Relaxed surfaces of CuAlZn2Se4 (I-42m)

Miller indices refer to the conventional cell with roughly a = 5.6 Å, c = 11.2 Å. A slab's termination, or an adsorbate's site, needn't be the most stable one. Unless it was free, the lattice is the bulk crystal's, which may come from another functional.

A (110) slab (3 Al, 3 Cu, 12 Se and 6 Zn atoms), relaxed in r2SCAN with the first 8 atoms held:
24
Lattice="6.8664 0 0 -2.2501 6.4872 0 0 0 24.1043" pbc="T T F"
Zn 3.433 0 11.063
Se 3.419 2.453 11.051
Zn -1.125 3.244 11.063
Se -1.139 5.697 11.074
Al 0 0 13.053
Se 0.036 2.403 13.053
Cu 2.308 3.244 13.053
Se 2.358 5.666 13.053
Se -1.21 5.747 6.737
Se 3.358 2.497 7.079
Zn 3.018 0.143 7.604
Zn 5.47 3.589 7.604
Cu -2.066 6.356 8.889
Se 0.05 2.365 9.086
Al 2.285 3.26 9.061
Se 2.398 5.666 9.086
Se 3.464 2.421 15.026
Se -1.102 5.67 14.991
Zn -1.075 3.207 15.122
Zn 1.234 6.452 15.122
Cu 6.527 0.242 16.482
Al 1.97 3.484 16.493
Se -0.005 2.474 17.184
Se 2.277 5.681 17.184

A (101) slab (6 Al, 6 Cu, 24 Se and 12 Zn atoms), relaxed in r2SCAN:
48
Lattice="5.63 0 0 0 12.5256 0 0 0 29.2277" pbc="T T F"
Se 1.257 4.48 7.539
Se 4.022 10.535 7.578
Cu 5.582 12.064 8.054
Zn 2.559 3.028 8.73
Se 4.186 6.825 8.825
Zn 5.303 8.911 8.822
Se 1.614 0.711 9.001
Al 0.082 5.082 9.451
Al 2.9 11.272 9.556
Se 4.344 3.204 10.265
Se 1.506 9.421 10.261
Zn 2.887 7.403 10.793
Zn 0.033 1.217 10.858
Se 1.406 5.585 11.427
Se 4.262 11.835 11.461
Cu 2.845 3.749 12.081
Cu 0.041 9.967 12.106
Se 4.236 8.126 12.733
Se 1.433 1.889 12.761
Zn 0.034 6.226 13.342
Zn 2.841 12.498 13.361
Se 4.253 4.318 13.983
Se 1.451 10.575 13.982
Al 0.029 2.483 14.626
Al 2.844 8.714 14.602
Se 4.266 0.622 15.246
Se 1.438 6.878 15.245
Zn 2.849 4.971 15.885
Zn 0.026 11.224 15.867
Se 1.421 3.07 16.495
Se 4.248 9.308 16.466
Cu 2.856 1.229 17.122
Cu 0.03 7.448 17.146
Se 4.221 5.612 17.8
Se 1.447 11.887 17.767
Zn 0.072 3.794 18.435
Zn 2.848 9.98 18.369
Se 4.321 1.775 18.967
Se 1.529 7.993 18.963
Al 0.085 12.451 19.671
Al 2.897 6.115 19.777
Se 4.429 10.486 20.226
Zn 2.488 2.286 20.406
Se 1.371 4.371 20.402
Zn 5.374 8.169 20.498
Cu 2.767 11.658 21.174
Se 1.207 0.662 21.65
Se 4.072 6.717 21.689

A (102) slab (6 Al, 6 Cu, 24 Se and 12 Zn atoms), relaxed in r2SCAN:
48
Lattice="5.63 0 0 0 15.874 0 0 0 24.1224" pbc="T T F"
Se 4.187 1.962 6.826
Se 4.266 5.934 6.775
Se 4.238 9.825 7.042
Se 4.132 13.839 7.015
Zn 5.311 3.879 7.55
Cu 5.21 0.002 7.596
Al 5.226 7.801 7.714
Zn 5.304 11.914 7.705
Zn 2.975 1.924 8.882
Cu 3.089 5.952 8.878
Al 2.904 13.933 9.03
Se 1.536 3.997 9.096
Se 1.488 7.84 9.12
Zn 2.834 9.907 9.065
Se 1.466 15.848 9.053
Se 1.516 11.929 9.199
Se 4.284 2.009 11.031
Al 0.119 3.909 11.04
Se 4.341 5.888 10.979
Se 4.262 13.852 11.037
Se 4.275 9.89 11.087
Cu 0.043 11.882 11.127
Zn 0.061 15.86 11.065
Zn 0.093 7.912 11.18
Zn 2.908 5.915 12.942
Cu 2.858 1.945 12.995
Se 1.46 3.937 13.036
Se 1.526 7.939 13.143
Al 2.934 9.918 13.082
Se 1.469 11.818 13.091
Zn 2.876 13.841 13.057
Se 1.447 15.848 13.086
Se 4.331 1.898 14.923
Se 4.303 5.987 15.003
Se 4.351 9.83 15.026
Zn 0.019 3.92 15.058
Se 4.281 13.853 15.07
Al 0.089 15.768 15.092
Cu 0.274 7.875 15.245
Zn 0.16 11.903 15.241
Zn 2.489 1.913 16.418
Al 2.411 6.026 16.408
Cu 2.395 13.825 16.526
Zn 2.496 9.948 16.573
Se 1.423 4.002 17.081
Se 1.317 15.862 17.108
Se 1.451 7.893 17.348
Se 1.372 11.865 17.296

A (001) slab (3 Al, 3 Cu, 12 Se and 6 Zn atoms), relaxed in r2SCAN:
24
Lattice="5.63 0 0 0 5.63 0 0 0 30.9235" pbc="T T F"
Se 3.985 1.285 8.425
Zn 0 2.815 8.367
Se 1.645 4.345 8.425
Cu 0 0 9.747
Al 2.815 2.815 9.881
Se 1.387 1.416 11.229
Se 4.243 4.214 11.229
Zn 2.815 0 12.647
Zn 0 2.815 12.682
Se 4.224 1.395 14.099
Se 1.406 4.235 14.099
Al 0 0 15.462
Cu 2.815 2.815 15.462
Se 1.406 1.395 16.824
Se 4.224 4.235 16.824
Zn 0 2.815 18.241
Zn 2.815 0 18.277
Se 4.243 1.416 19.694
Se 1.387 4.214 19.694
Al 2.815 2.815 21.043
Cu 0 0 21.177
Se 1.645 1.285 22.498
Se 3.985 4.345 22.498
Zn 0 2.815 22.556
